Relaxed structures from a DFT study of the hcp Ru(0001) / 14.7 O atoms per nm² / CsCl-type NiAl(110) junction

They can include metastable forms and reference structures, such as a clean host or a free molecule. Learned potentials proposed many of the starting structures, and made any amorphous part.

The stack (Al35Ni35O12Ru65), relaxed in r2SCAN under constraints:
147
Lattice="7.0849 0 0 2.4468 11.5407 0 0 0 36" pbc="T T F"
Ru 3.029 0.592 6.5
Ru 0.493 1.479 6.5
Ru 5.041 2.367 6.5
Ru 2.504 3.255 6.5
Ru 7.052 4.143 6.5
Ru 4.515 5.03 6.5
Ru 1.979 5.918 6.5
Ru 6.527 6.806 6.5
Ru 3.99 7.694 6.5
Ru 8.538 8.581 6.5
Ru 6.001 9.469 6.5
Ru 3.465 10.357 6.5
Ru 8.013 11.245 6.5
Ru 0.003 0 8.635
Ru 4.551 0.888 8.635
Ru 2.014 1.776 8.635
Ru 6.562 2.663 8.635
Ru 4.026 3.551 8.635
Ru 1.489 4.439 8.635
Ru 6.037 5.327 8.635
Ru 3.5 6.214 8.635
Ru 8.048 7.102 8.635
Ru 5.512 7.99 8.635
Ru 2.975 8.878 8.635
Ru 7.523 9.765 8.635
Ru 4.986 10.653 8.635
Ru 3.03 0.579 10.765
Ru 0.484 1.472 10.754
Ru 5.036 2.369 10.75
Ru 2.5 3.265 10.756
Ru 7.051 4.161 10.761
Ru 4.514 5.052 10.774
Ru 1.982 5.934 10.788
Ru 6.532 6.816 10.793
Ru 3.991 7.695 10.793
Ru 8.54 8.581 10.791
Ru 6 9.464 10.781
Ru 3.463 10.351 10.781
Ru 8.009 11.235 10.772
Ru 2.01 1.757 12.843
Ru 4.548 0.888 12.878
Ru 6.564 2.684 12.855
Ru 4.031 3.565 12.894
Ru 1.488 4.46 12.913
Ru 6.036 5.338 12.935
Ru 4.985 10.654 12.933
Ru 9.511 11.533 12.929
Ru 3.494 6.218 12.977
Ru 8.054 7.1 12.987
Ru 5.51 7.989 12.977
Ru 2.971 8.877 12.965
Ru 7.511 9.768 12.956
Ru 0.484 1.508 14.94
Ru 5.056 2.402 14.934
Ru 2.507 3.219 14.903
Ru 3.02 0.626 14.993
Ru 7.05 4.128 14.953
Ru 4.534 4.975 15.014
Ru 6.535 6.763 15.021
Ru 3.984 7.695 15.006
Ru 8.535 8.619 15.005
Ru 5.991 9.511 15.021
Ru 3.459 10.416 14.998
Ru 7.963 11.299 15.014
Ru 1.964 5.845 15.061
Ni 4.335 1.398 17.016
Ni 1.891 1.884 16.969
Ni 6.587 2.792 16.958
O 3.966 7.709 17.116
O 8.567 8.694 17.116
Al 6.852 0.406 17.202
O 5.96 9.559 17.169
Al 2.934 4.007 17.286
O 1.932 5.473 17.284
O 4.505 4.816 17.382
O 6.528 6.68 17.361
O 3.496 10.624 17.359
Al 5.285 11.111 17.683
Al 4.822 6.439 17.823
Al 7.039 8.365 17.773
Al 3.031 8.974 17.771
Al 7.438 5.098 17.943
Ni 5.32 3.588 18.76
Ni 3.106 2.181 18.931
Ni 0.674 2.558 18.95
Ni 5.527 1.251 18.997
O 3.036 8.996 19.544
O 5.288 10.728 19.493
O 7.505 5.724 19.644
O 4.907 6.592 19.592
O 7.251 8.324 19.552
Al 3.956 0.347 20.533
Al 6.509 6.92 20.557
Al 3.941 10.286 20.63
Al 1.949 3.596 20.692
Al 4.232 5.207 20.707
Al 8.728 8.643 20.694
Ni 1.68 1.24 20.91
Al 6.517 2.017 20.913
Ni 4.249 2.782 20.909
Ni 6.615 4.337 20.852
Ni 8.746 11.188 20.937
Ni 1.885 6 20.987
Ni 4.047 7.781 20.977
Ni 6.405 9.512 20.953
Ni 5.382 6.14 22.727
Ni 7.659 7.73 22.733
Ni 2.932 9.412 22.744
Ni 5.332 11.066 22.728
Al 0.547 0.335 22.828
Al 2.949 1.98 22.813
Al 5.351 3.669 22.84
Ni 2.985 4.466 22.794
Al 5.308 8.597 22.828
Al 7.68 10.239 22.828
Ni 5.256 1.183 22.872
Ni 0.629 2.846 22.861
Al 7.687 5.284 22.857
Al 2.961 6.932 22.86
Al 4.104 0.341 24.824
Ni 1.749 1.165 24.824
Al 6.478 1.989 24.824
Ni 4.123 2.814 24.824
Al 1.767 3.638 24.824
Ni 6.496 4.462 24.824
Al 4.141 5.287 24.824
Ni 1.785 6.111 24.824
Al 6.515 6.935 24.824
Ni 4.159 7.76 24.824
Al 8.888 8.584 24.824
Ni 6.533 9.408 24.824
Al 4.177 10.233 24.824
Ni 8.907 11.057 24.824
Al 0.562 0.341 26.841
Ni 5.291 1.165 26.841
Al 2.936 1.989 26.841
Ni 7.665 2.814 26.841
Al 5.31 3.638 26.841
Ni 2.954 4.462 26.841
Al 7.683 5.287 26.841
Ni 5.328 6.111 26.841
Al 2.972 6.935 26.841
Ni 7.702 7.76 26.841
Al 5.346 8.584 26.841
Ni 2.991 9.408 26.841
Al 7.72 10.233 26.841
Ni 5.364 11.057 26.841

The stack (Al38Ni38O12Ru65, net moment 2.2 μB), relaxed in r2SCAN under constraints:
153
Lattice="7.0849 0 0 2.4468 11.5407 0 0 0 36" pbc="T T F"
Ru 3.029 0.592 6.5
Ru 0.493 1.479 6.5
Ru 5.041 2.367 6.5
Ru 2.504 3.255 6.5
Ru 7.052 4.143 6.5
Ru 4.515 5.03 6.5
Ru 1.979 5.918 6.5
Ru 6.527 6.806 6.5
Ru 3.99 7.694 6.5
Ru 8.538 8.581 6.5
Ru 6.001 9.469 6.5
Ru 3.465 10.357 6.5
Ru 8.013 11.245 6.5
Ru 0.003 0 8.635
Ru 4.551 0.888 8.635
Ru 2.014 1.776 8.635
Ru 6.562 2.663 8.635
Ru 4.026 3.551 8.635
Ru 1.489 4.439 8.635
Ru 6.037 5.327 8.635
Ru 3.5 6.214 8.635
Ru 8.048 7.102 8.635
Ru 5.512 7.99 8.635
Ru 2.975 8.878 8.635
Ru 7.523 9.765 8.635
Ru 4.986 10.653 8.635
Ru 3.022 0.587 10.769
Ru 0.479 1.476 10.766
Ru 5.032 2.369 10.772
Ru 2.492 3.261 10.768
Ru 7.051 4.149 10.773
Ru 4.512 5.04 10.774
Ru 1.979 5.923 10.77
Ru 6.528 6.815 10.776
Ru 3.994 7.697 10.774
Ru 8.54 8.583 10.77
Ru 6.005 9.468 10.764
Ru 3.466 10.355 10.77
Ru 8.013 11.238 10.777
Ru 4.546 0.891 12.889
Ru 1.986 1.792 12.876
Ru 6.542 2.67 12.88
Ru 4.01 3.544 12.88
Ru 1.486 4.446 12.924
Ru 6.039 5.327 12.925
Ru 3.502 6.222 12.943
Ru 8.06 7.101 12.926
Ru 5.509 7.991 12.945
Ru 2.973 8.881 12.926
Ru 7.522 9.758 12.944
Ru 4.996 10.64 12.916
Ru 2.452 11.532 12.915
Ru 2.982 0.653 14.954
Ru 0.427 1.517 14.995
Ru 5.005 2.371 15.044
Ru 2.471 3.207 15.004
Ru 7.046 4.105 15.025
Ru 4.529 4.965 14.984
Ru 2.001 5.907 15.004
Ru 6.554 6.809 14.976
Ru 3.994 7.738 14.998
Ru 8.561 8.556 14.98
Ru 6.004 9.463 14.999
Ru 3.506 10.356 14.984
Ru 8.046 11.267 15.036
Al 4.939 6.302 17.041
Al 6.439 11.3 16.996
Ni 3.463 2.075 17.122
O 8.646 8.457 17.135
Al 1.376 0.633 17.2
Ni 5.961 1.285 17.205
Ni 0.908 2.915 17.201
Ni 5.525 3.787 17.19
Ni 3.172 4.367 17.172
O 2.037 5.917 17.226
Al 8.924 10.224 17.219
O 6.63 6.81 17.28
O 6.063 9.555 17.283
Al 7.504 5.222 17.354
O 4.057 7.805 17.442
O 3.583 10.392 17.437
Al 7.143 8.327 18.198
Al 2.577 7.235 18.27
Al 4.655 9.298 18.523
O 8.02 10.052 18.868
Ni 2.84 0.966 19.143
Ni 4.805 2.435 19.194
Ni 2.327 3.225 19.187
Ni 6.946 3.888 19.248
Al 5.393 0.22 19.325
Ni 7.395 1.527 19.276
Al 4.603 4.718 19.268
O 3.653 6.253 19.415
O 5.827 8.181 19.404
O 8.391 7.643 19.473
O 5.281 10.67 19.675
O 3.289 9.328 19.894
Al 8.64 9.256 20.474
Al 3.871 10.984 20.798
Al 1.369 4.431 21.1
Al 6.075 7.724 21.094
Al 6.2 2.744 21.216
Al 3.696 6.165 21.23
Al 3.898 1.236 21.311
Ni 1.536 1.911 21.301
Ni 3.79 3.644 21.306
Ni 6.098 5.22 21.326
Ni 6.293 0.288 21.436
Ni 8.382 6.876 21.366
Ni 6.438 10.287 21.368
Ni 3.811 8.533 21.594
Ni 7.429 8.641 23.069
Ni 2.587 0.322 23.196
Ni 2.549 5.249 23.176
Ni 4.968 6.958 23.204
Ni 2.71 10.25 23.222
Al 0.303 1.191 23.3
Ni 5.034 2.026 23.289
Al 2.622 2.811 23.272
Ni 7.349 3.642 23.259
Al 4.954 4.479 23.27
Al 7.301 6.12 23.269
Al 2.569 7.721 23.301
Al 5.098 9.445 23.262
Al 7.437 11.086 23.304
Ni 6.136 0.36 25.26
Al 3.781 1.184 25.26
Ni 1.425 2.008 25.26
Al 6.154 2.833 25.26
Ni 3.799 3.657 25.26
Al 1.443 4.481 25.26
Ni 6.173 5.306 25.26
Al 3.817 6.13 25.26
Ni 8.546 6.954 25.26
Al 6.191 7.779 25.26
Ni 3.835 8.603 25.26
Al 8.565 9.427 25.26
Ni 6.209 10.252 25.26
Al 3.854 11.076 25.26
Ni 2.594 0.36 27.277
Al 7.323 1.184 27.277
Ni 4.967 2.008 27.277
Al 2.612 2.833 27.277
Ni 7.341 3.657 27.277
Al 4.986 4.481 27.277
Ni 2.63 5.306 27.277
Al 7.36 6.13 27.277
Ni 5.004 6.954 27.277
Al 2.648 7.779 27.277
Ni 7.378 8.603 27.277
Al 5.022 9.427 27.277
Ni 2.667 10.252 27.277
Al 7.396 11.076 27.277

The stack (Al37Ni37O12Ru65, net moment 1.5 μB), relaxed in r2SCAN under constraints:
151
Lattice="7.0849 0 0 2.4468 11.5407 0 0 0 36" pbc="T T F"
Ru 3.029 0.592 6.5
Ru 0.493 1.479 6.5
Ru 5.041 2.367 6.5
Ru 2.504 3.255 6.5
Ru 7.052 4.143 6.5
Ru 4.515 5.03 6.5
Ru 1.979 5.918 6.5
Ru 6.527 6.806 6.5
Ru 3.99 7.694 6.5
Ru 8.538 8.581 6.5
Ru 6.001 9.469 6.5
Ru 3.465 10.357 6.5
Ru 8.013 11.245 6.5
Ru 0.003 0 8.635
Ru 4.551 0.888 8.635
Ru 2.014 1.776 8.635
Ru 6.562 2.663 8.635
Ru 4.026 3.551 8.635
Ru 1.489 4.439 8.635
Ru 6.037 5.327 8.635
Ru 3.5 6.214 8.635
Ru 8.048 7.102 8.635
Ru 5.512 7.99 8.635
Ru 2.975 8.878 8.635
Ru 7.523 9.765 8.635
Ru 4.986 10.653 8.635
Ru 3.029 0.597 10.771
Ru 0.494 1.479 10.767
Ru 5.039 2.371 10.771
Ru 2.505 3.262 10.773
Ru 7.051 4.149 10.772
Ru 4.517 5.032 10.774
Ru 1.974 5.922 10.772
Ru 6.531 6.801 10.776
Ru 3.981 7.69 10.767
Ru 8.531 8.577 10.774
Ru 5.998 9.477 10.77
Ru 3.46 10.363 10.764
Ru 8.008 11.248 10.778
Ru 4.538 0.893 12.905
Ru 2.019 1.764 12.898
Ru 6.558 2.665 12.887
Ru 4.029 3.546 12.938
Ru 1.486 4.451 12.923
Ru 6.033 5.324 12.936
Ru 3.477 6.204 12.914
Ru 8.062 7.1 12.95
Ru 5.502 7.987 12.918
Ru 2.965 8.892 12.902
Ru 7.529 9.768 12.922
Ru 4.975 10.677 12.907
Ru 9.526 11.539 12.927
Ru 3.975 7.718 14.921
Ru 5.981 9.472 14.943
Ru 3.022 0.587 15.03
Ru 0.494 1.483 14.991
Ru 5.072 2.361 15.026
Ru 2.503 3.231 14.98
Ru 7.03 4.121 14.992
Ru 4.489 5.059 15.001
Ru 6.524 6.827 14.992
Ru 8.546 8.586 14.988
Ru 3.48 10.339 14.998
Ru 1.99 5.949 15.073
Ru 7.994 11.237 15.077
Ni 4.469 0.969 17.149
Ni 1.965 1.775 17.052
Ni 6.653 2.663 17.147
Ni 1.457 4.218 17.075
Al 5.295 8.102 17.066
Al 6.945 0.336 17.235
Al 3.923 3.265 17.193
Al 6.198 4.966 17.312
O 2.029 6.04 17.276
Al 7.421 10.067 17.269
O 4.409 5.007 17.394
O 6.44 6.755 17.389
O 3.414 10.499 17.668
O 8.372 8.611 17.783
O 5.847 9.584 17.851
O 3.977 7.749 18.168
Al 5.026 11.172 18.29
Al 7.928 6.932 18.367
Al 2.844 9.044 18.407
Al 3.467 6.082 18.485
Ni 3.121 1.986 19.125
Ni 0.641 1.65 19.16
Ni 5.446 2.715 19.234
Ni 7.487 4.029 19.174
Ni 5.25 0.378 19.254
O 2.146 6.481 19.65
O 4.602 5.707 19.934
O 7.043 7.378 19.974
O 4.815 10.549 20.027
O 2.553 9.049 20.142
Al 6.341 5.817 20.645
Al 1.76 2.753 21.031
Al 4.121 4.211 20.956
Al 1.648 7.629 20.996
Al 6.387 10.935 21.005
Al 6.445 1.137 21.14
Ni 1.623 0.398 21.244
Ni 1.695 5.089 21.227
Al 4.062 9.326 21.181
Ni 4.147 1.82 21.258
Ni 6.483 3.528 21.327
Ni 8.659 10.319 21.275
Ni 6.362 8.505 21.402
Ni 4.133 6.897 21.475
Ni 2.96 3.526 23.112
Ni 5.331 5.142 23.114
Ni 7.68 6.794 23.142
Ni 5.236 0.202 23.162
Al 2.909 1.035 23.188
Ni 0.588 1.863 23.169
Al 5.29 2.675 23.224
Al 7.68 4.333 23.204
Al 2.913 5.944 23.204
Ni 2.934 8.405 23.179
Al 7.689 9.273 23.206
Ni 5.332 10.091 23.176
Al 2.966 10.925 23.191
Al 5.327 7.611 23.282
Ni 1.732 0.182 25.197
Al 6.461 1.006 25.197
Ni 4.106 1.831 25.197
Al 1.75 2.655 25.197
Ni 6.479 3.48 25.197
Al 4.124 4.304 25.197
Ni 1.768 5.128 25.197
Al 6.498 5.953 25.197
Ni 4.142 6.777 25.197
Al 1.787 7.601 25.197
Ni 6.516 8.426 25.197
Al 4.16 9.25 25.197
Ni 8.89 10.074 25.197
Al 6.534 10.899 25.197
Ni 5.274 0.182 27.214
Al 2.919 1.006 27.214
Ni 0.563 1.831 27.214
Al 5.293 2.655 27.214
Ni 2.937 3.48 27.214
Al 7.666 4.304 27.214
Ni 5.311 5.128 27.214
Al 2.955 5.953 27.214
Ni 7.685 6.777 27.214
Al 5.329 7.601 27.214
Ni 2.973 8.426 27.214
Al 7.703 9.25 27.214
Ni 5.347 10.074 27.214
Al 2.992 10.899 27.214

The stack (Al38Ni38O12Ru65, net moment 3.7 μB), relaxed in r2SCAN under constraints:
153
Lattice="7.0849 0 0 2.4468 11.5407 0 0 0 36" pbc="T T F"
Ru 3.029 0.592 6.5
Ru 0.493 1.479 6.5
Ru 5.041 2.367 6.5
Ru 2.504 3.255 6.5
Ru 7.052 4.143 6.5
Ru 4.515 5.03 6.5
Ru 1.979 5.918 6.5
Ru 6.527 6.806 6.5
Ru 3.99 7.694 6.5
Ru 8.538 8.581 6.5
Ru 6.001 9.469 6.5
Ru 3.465 10.357 6.5
Ru 8.013 11.245 6.5
Ru 0.003 0 8.635
Ru 4.551 0.888 8.635
Ru 2.014 1.776 8.635
Ru 6.562 2.663 8.635
Ru 4.026 3.551 8.635
Ru 1.489 4.439 8.635
Ru 6.037 5.327 8.635
Ru 3.5 6.214 8.635
Ru 8.048 7.102 8.635
Ru 5.512 7.99 8.635
Ru 2.975 8.878 8.635
Ru 7.523 9.765 8.635
Ru 4.986 10.653 8.635
Ru 3.018 0.591 10.768
Ru 0.498 1.475 10.765
Ru 5.035 2.371 10.764
Ru 2.491 3.261 10.782
Ru 7.052 4.161 10.77
Ru 4.513 5.044 10.78
Ru 1.978 5.915 10.775
Ru 6.526 6.806 10.782
Ru 3.987 7.694 10.77
Ru 8.538 8.58 10.775
Ru 5.997 9.473 10.785
Ru 3.462 10.357 10.77
Ru 8.015 11.238 10.769
Ru 7.075 0.002 12.926
Ru 4.544 0.867 12.878
Ru 2.016 1.778 12.919
Ru 6.571 2.685 12.868
Ru 4.026 3.566 12.902
Ru 6.04 5.333 12.945
Ru 3.486 6.224 12.936
Ru 8.035 7.094 12.908
Ru 5.505 7.977 12.901
Ru 2.979 8.869 12.929
Ru 7.516 9.757 12.926
Ru 1.47 4.454 12.952
Ru 4.975 10.65 12.955
Ru 0.472 1.516 14.921
Ru 5.055 2.368 14.87
Ru 3.067 0.664 14.986
Ru 2.536 3.277 14.978
Ru 7.009 4.162 15.04
Ru 4.511 5.048 15.026
Ru 3.99 7.687 15.044
Ru 8.553 8.541 15.007
Ru 3.373 10.336 14.988
Ru 7.973 11.265 14.959
Ru 1.964 5.921 15.053
Ru 6.518 6.824 15.081
Ru 5.995 9.439 15.052
O 0.583 1.513 16.899
Al 5.017 10.55 17.045
Al 4.616 3.17 17.139
Ni 5.956 5.517 17.095
O 3.011 0.77 17.182
O 2.805 3.369 17.198
Ni 3.407 6.325 17.16
Ni 8.017 6.983 17.223
Ni 5.447 7.904 17.177
Al 7.551 9.284 17.207
Ni 2.905 8.573 17.267
O 3.228 10.52 17.407
Al 1.434 4.636 17.474
O 7.674 10.986 17.671
Al 6.659 0.43 17.776
Al 1.885 2.028 17.999
O 5.397 1.807 18.274
O 5.197 4.205 18.53
O 0.749 3.354 18.565
Al 4.054 0.524 18.75
O 5.352 10.541 18.857
Ni 6.597 6.646 19.232
Ni 1.963 6.214 19.306
Ni 4.096 7.752 19.334
Ni 6.302 8.859 19.335
Al 3.603 10.26 19.302
O 0.444 0.445 19.374
Al 6.317 2.981 19.351
Al 4.188 5.418 19.381
Ni 8.763 8.575 19.436
O 2.898 1.796 19.457
O 4.697 0.134 20.364
Al 2.759 2.343 21.15
Al 0.432 0.612 21.214
Al 7.573 5.445 21.204
Al 7.67 10.23 21.199
Al 2.798 7.203 21.346
Ni 2.858 4.769 21.424
Ni 5.201 6.356 21.4
Ni 7.454 7.857 21.376
Al 5.163 8.8 21.42
Ni 2.899 9.618 21.473
Ni 5.245 1.585 21.551
Ni 7.414 3.052 21.576
Al 5.156 3.941 21.573
Ni 5.212 11.267 21.603
Ni 1.611 1.437 23.285
Ni 8.755 11.282 23.318
Al 3.976 0.605 23.43
Ni 3.915 3.051 23.398
Al 1.627 3.913 23.391
Ni 6.389 4.778 23.448
Al 3.986 5.559 23.425
Ni 1.616 6.366 23.369
Al 6.355 7.202 23.417
Ni 3.983 8.001 23.407
Al 8.717 8.813 23.394
Ni 6.423 9.679 23.391
Al 4.018 10.488 23.43
Al 6.33 2.244 23.5
Al 0.409 0.601 25.417
Ni 5.138 1.425 25.417
Al 2.782 2.25 25.417
Ni 7.512 3.074 25.417
Al 5.156 3.898 25.417
Ni 2.801 4.723 25.417
Al 7.53 5.547 25.417
Ni 5.175 6.371 25.417
Al 2.819 7.196 25.417
Ni 7.548 8.02 25.417
Al 5.193 8.844 25.417
Ni 2.837 9.669 25.417
Al 7.567 10.493 25.417
Ni 5.211 11.317 25.417
Al 3.951 0.601 27.434
Ni 1.596 1.425 27.434
Al 6.325 2.25 27.434
Ni 3.969 3.074 27.434
Al 1.614 3.898 27.434
Ni 6.343 4.723 27.434
Al 3.988 5.547 27.434
Ni 1.632 6.371 27.434
Al 6.361 7.196 27.434
Ni 4.006 8.02 27.434
Al 8.735 8.844 27.434
Ni 6.38 9.669 27.434
Al 4.024 10.493 27.434
Ni 8.753 11.317 27.434

One of the parted halves (Al10Ni10O10Ru65), relaxed in r2SCAN with the first 26 atoms held:
95
Lattice="7.0849 0 0 2.4468 11.5407 0 0 0 36" pbc="T T F"
Ru 3.029 0.592 6.5
Ru 0.493 1.479 6.5
Ru 5.041 2.367 6.5
Ru 2.504 3.255 6.5
Ru 7.052 4.143 6.5
Ru 4.515 5.03 6.5
Ru 1.979 5.918 6.5
Ru 6.527 6.806 6.5
Ru 3.99 7.694 6.5
Ru 8.538 8.581 6.5
Ru 6.001 9.469 6.5
Ru 3.465 10.357 6.5
Ru 8.013 11.245 6.5
Ru 0.003 0 8.635
Ru 4.551 0.888 8.635
Ru 2.014 1.776 8.635
Ru 6.562 2.663 8.635
Ru 4.026 3.551 8.635
Ru 1.489 4.439 8.635
Ru 6.037 5.327 8.635
Ru 3.5 6.214 8.635
Ru 8.048 7.102 8.635
Ru 5.512 7.99 8.635
Ru 2.975 8.878 8.635
Ru 7.523 9.765 8.635
Ru 4.986 10.653 8.635
Ru 3.028 0.59 10.774
Ru 0.486 1.48 10.769
Ru 5.03 2.367 10.779
Ru 2.5 3.26 10.779
Ru 7.04 4.145 10.777
Ru 4.506 5.03 10.784
Ru 1.972 5.925 10.778
Ru 6.528 6.804 10.765
Ru 3.988 7.695 10.772
Ru 8.537 8.582 10.771
Ru 6.005 9.476 10.763
Ru 3.469 10.355 10.771
Ru 8.009 11.242 10.778
Ru 4.546 0.876 12.921
Ru 2.015 1.777 12.882
Ru 6.552 2.66 12.905
Ru 4.022 3.559 12.933
Ru 1.472 4.447 12.899
Ru 6.027 5.344 12.916
Ru 3.486 6.217 12.92
Ru 8.036 7.114 12.93
Ru 5.522 7.993 12.89
Ru 2.968 8.883 12.921
Ru 7.519 9.757 12.933
Ru 4.99 10.638 12.932
Ru 2.465 11.53 12.883
Ru 2.982 0.607 15.04
Ru 0.46 1.491 14.985
Ru 5.004 2.353 15.05
Ru 2.457 3.225 14.975
Ru 7 4.131 15.012
Ru 6.491 6.797 14.979
Ru 4.027 7.713 14.954
Ru 8.557 8.577 15.012
Ru 5.993 9.438 14.995
Ru 3.467 10.352 14.994
Ru 8.077 11.246 15.003
Ru 4.481 5.039 15.074
Ru 1.972 5.917 15.054
Ni 2.746 4.57 17.019
Ni 6.329 0.998 17.135
Ni 3.455 2.295 17.139
Ni 0.803 2.943 17.092
Ni 5.506 3.713 17.068
Al 6.704 11.481 17.071
Al 7.522 5.433 17.241
Al 3.027 7.093 17.167
Al 1.609 0.61 17.321
O 1.88 8.475 17.572
O 6.381 9.841 17.771
Al 2.208 10.239 17.832
O 7.022 6.852 18.271
O 3.859 10.486 18.34
O 3.964 6.617 18.619
Al 7.428 8.578 18.573
Ni 5.158 2.141 18.873
Al 4.13 4.67 18.949
Ni 2.11 3.428 18.959
Ni 6.777 3.995 19.094
Ni 0.459 1.736 19.211
Al 5.271 9.977 19.204
Ni 2.943 1.318 19.26
Al 5.573 6.794 19.311
O 8.36 9.956 19.434
O 5.892 8.442 19.813
Al 7.642 11.474 19.942
O 5.545 5.167 19.974
O 5.927 11.244 20.229
O 6.134 1.309 20.361

One of the parted halves (Al28Ni28O2), relaxed in r2SCAN with the first 28 atoms held:
58
Lattice="7.0849 0 0 2.4468 11.5407 0 0 0 36" pbc="T T F"
Ni 6.136 0.36 25.26
Al 3.781 1.184 25.26
Ni 1.425 2.008 25.26
Al 6.154 2.833 25.26
Ni 3.799 3.657 25.26
Al 1.443 4.481 25.26
Ni 6.173 5.306 25.26
Al 3.817 6.13 25.26
Ni 8.546 6.954 25.26
Al 6.191 7.779 25.26
Ni 3.835 8.603 25.26
Al 8.565 9.427 25.26
Ni 6.209 10.252 25.26
Al 3.854 11.076 25.26
Ni 2.594 0.36 27.277
Al 7.323 1.184 27.277
Ni 4.967 2.008 27.277
Al 2.612 2.833 27.277
Ni 7.341 3.657 27.277
Al 4.986 4.481 27.277
Ni 2.63 5.306 27.277
Al 7.36 6.13 27.277
Ni 5.004 6.954 27.277
Al 2.648 7.779 27.277
Ni 7.378 8.603 27.277
Al 5.022 9.427 27.277
Ni 2.667 10.252 27.277
Al 7.396 11.076 27.277
O 5.483 11.395 20.149
O 3.059 9.706 20.152
Al 3.86 11.136 20.858
Al 3.773 1.196 21.085
Al 6.133 2.835 21.137
Al 8.66 9.386 21.105
Al 1.451 4.446 21.154
Al 3.837 6.033 21.173
Al 6.278 7.688 21.161
Ni 3.953 8.433 21.326
Ni 6.382 10.125 21.318
Ni 6.172 0.443 21.425
Ni 1.347 2.04 21.405
Ni 3.789 3.615 21.354
Ni 6.192 5.258 21.36
Ni 1.476 6.864 21.388
Ni 5.002 6.957 23.234
Al 2.671 7.769 23.249
Ni 7.432 8.622 23.207
Al 5.053 9.418 23.226
Ni 2.568 0.337 23.262
Al 7.328 1.186 23.292
Ni 4.939 1.984 23.262
Al 2.605 2.815 23.259
Ni 7.329 3.659 23.288
Al 4.982 4.465 23.256
Ni 2.627 5.287 23.288
Al 7.356 6.12 23.273
Ni 2.705 10.265 23.269
Al 7.41 11.07 23.254

One of the parted halves (Al10Ni10O9Ru65), relaxed in r2SCAN with the first 26 atoms held:
94
Lattice="7.0849 0 0 2.4468 11.5407 0 0 0 36" pbc="T T F"
Ru 3.029 0.592 6.5
Ru 0.493 1.479 6.5
Ru 5.041 2.367 6.5
Ru 2.504 3.255 6.5
Ru 7.052 4.143 6.5
Ru 4.515 5.03 6.5
Ru 1.979 5.918 6.5
Ru 6.527 6.806 6.5
Ru 3.99 7.694 6.5
Ru 8.538 8.581 6.5
Ru 6.001 9.469 6.5
Ru 3.465 10.357 6.5
Ru 8.013 11.245 6.5
Ru 0.003 0 8.635
Ru 4.551 0.888 8.635
Ru 2.014 1.776 8.635
Ru 6.562 2.663 8.635
Ru 4.026 3.551 8.635
Ru 1.489 4.439 8.635
Ru 6.037 5.327 8.635
Ru 3.5 6.214 8.635
Ru 8.048 7.102 8.635
Ru 5.512 7.99 8.635
Ru 2.975 8.878 8.635
Ru 7.523 9.765 8.635
Ru 4.986 10.653 8.635
Ru 3.023 0.591 10.774
Ru 0.485 1.481 10.772
Ru 5.027 2.369 10.778
Ru 2.499 3.26 10.782
Ru 7.042 4.147 10.776
Ru 4.507 5.028 10.782
Ru 1.97 5.925 10.775
Ru 6.53 6.805 10.766
Ru 3.991 7.695 10.768
Ru 8.536 8.58 10.771
Ru 6.006 9.476 10.761
Ru 3.471 10.354 10.769
Ru 8.009 11.24 10.778
Ru 4.542 0.877 12.912
Ru 2.012 1.789 12.888
Ru 6.544 2.664 12.896
Ru 4.016 3.56 12.936
Ru 1.471 4.451 12.911
Ru 6.023 5.346 12.918
Ru 3.487 6.213 12.907
Ru 8.038 7.109 12.937
Ru 5.526 7.994 12.89
Ru 2.968 8.875 12.918
Ru 7.517 9.754 12.934
Ru 4.995 10.635 12.936
Ru 2.46 11.525 12.884
Ru 4.026 7.69 14.929
Ru 2.98 0.616 15.026
Ru 0.444 1.496 14.968
Ru 4.999 2.333 15.045
Ru 2.447 3.252 15.02
Ru 7.005 4.14 15.007
Ru 6.491 6.789 14.978
Ru 8.567 8.572 15.026
Ru 5.993 9.435 15.018
Ru 3.468 10.338 14.969
Ru 8.07 11.249 15.003
Ru 4.48 5.049 15.086
Ru 1.987 5.904 15.052
Ni 5.443 3.686 17.045
Ni 6.238 1.023 17.089
Ni 0.752 2.941 17.064
Ni 2.877 4.685 17.124
Al 6.604 11.395 17.054
Al 1.54 0.601 17.249
Ni 3.378 2.281 17.155
Al 3.06 7.223 17.207
Al 7.612 5.356 17.271
O 8.83 8.505 17.387
O 6.273 9.663 17.58
Al 9.148 10.274 17.717
O 3.764 10.468 18.034
O 6.949 6.771 18.134
O 4.128 7.767 18.536
Al 7.392 8.512 18.517
Ni 5.09 1.887 18.864
Al 4.998 9.516 18.924
Ni 1.892 3.419 18.982
Ni 7.414 1.684 19.121
Ni 6.596 3.873 19.129
Al 4.103 4.073 19.095
Al 5.493 6.82 19.195
Ni 2.781 1.249 19.264
O 8.283 9.956 19.308
O 5.271 5.211 19.818
O 6.127 8.353 19.834
Al 7.333 11.361 19.816
O 5.61 10.974 19.91
